Relaxed structures from a DFT study of the gas-phase protolysis Hf(N(CH3)2)4 + HCl → Hf(N(CH3)2)3Cl + HN(CH3)2

They can include metastable forms and fragments. Learned potentials proposed many of the starting structures.

A free molecule (6 C, 1 Cl, 18 H, 1 Hf and 3 N atoms, singlet), relaxed in ωB97X-D3(BJ):
29
pbc="F F F"
Hf -0.267 0.654 -0.27
C -0.823 -2.054 -1.882
H -1.283 -2.049 -2.89
H -1.106 -3.007 -1.395
H 0.271 -2.052 -2.007
N -1.237 -0.912 -1.099
C -2.674 -0.831 -0.894
H -3.228 -0.751 -1.848
H -3.065 -1.708 -0.342
H -2.934 0.067 -0.299
C 1.976 0.569 -2.102
H 2.623 1.435 -2.339
H 1.036 0.71 -2.671
H 2.461 -0.343 -2.501
N 1.702 0.463 -0.679
C 2.886 0.293 0.133
H 3.591 1.138 0.012
H 2.611 0.227 1.197
H 3.432 -0.633 -0.132
C 0.119 1.677 2.413
H -0.616 2.299 2.957
H 0.622 2.343 1.684
H 0.891 1.347 3.135
N -0.507 0.555 1.733
C -1.198 -0.352 2.621
H -2.001 0.159 3.187
H -1.655 -1.172 2.045
H -0.508 -0.804 3.36
Cl -1.118 2.735 -1.129

The products' complex (8 C, 1 Cl, 25 H, 1 Hf and 4 N atoms, singlet), relaxed in ωB97X-D3(BJ):
39
pbc="F F F"
Hf -0.183 0.573 0.279
C -0.664 -0.687 3.186
H -1.2 -1.45 2.602
H 0.126 -1.203 3.769
H -1.375 -0.256 3.92
N -0.112 0.319 2.311
C 0.636 1.327 3.039
H 1.471 0.882 3.617
H 1.075 2.066 2.346
H -0.003 1.891 3.746
C 2.663 -0.517 0.63
H 2.041 -1.2 1.229
H 3.366 -0.015 1.325
H 3.269 -1.133 -0.066
N 1.832 0.435 -0.08
C 2.614 1.396 -0.826
H 3.331 1.935 -0.175
H 1.969 2.164 -1.285
H 3.208 0.925 -1.637
C -1.804 1.044 -2.601
H -2.3 0.088 -2.383
H -2.302 1.842 -2.036
H -1.897 1.248 -3.683
N -0.397 0.947 -2.182
C 0.308 -0.091 -2.947
H 0.224 0.07 -4.037
H -0.138 -1.066 -2.701
H 1.365 -0.115 -2.657
C -2.674 -1.004 0.168
H -3.005 -1.601 1.041
H -2.94 0.05 0.381
H -3.286 -1.322 -0.701
N -1.252 -1.13 -0.077
C -0.819 -2.487 -0.303
H -1.291 -2.935 -1.202
H 0.273 -2.521 -0.45
H -1.061 -3.149 0.553
Cl -1.11 2.833 0.244
H 0.04 1.847 -2.358
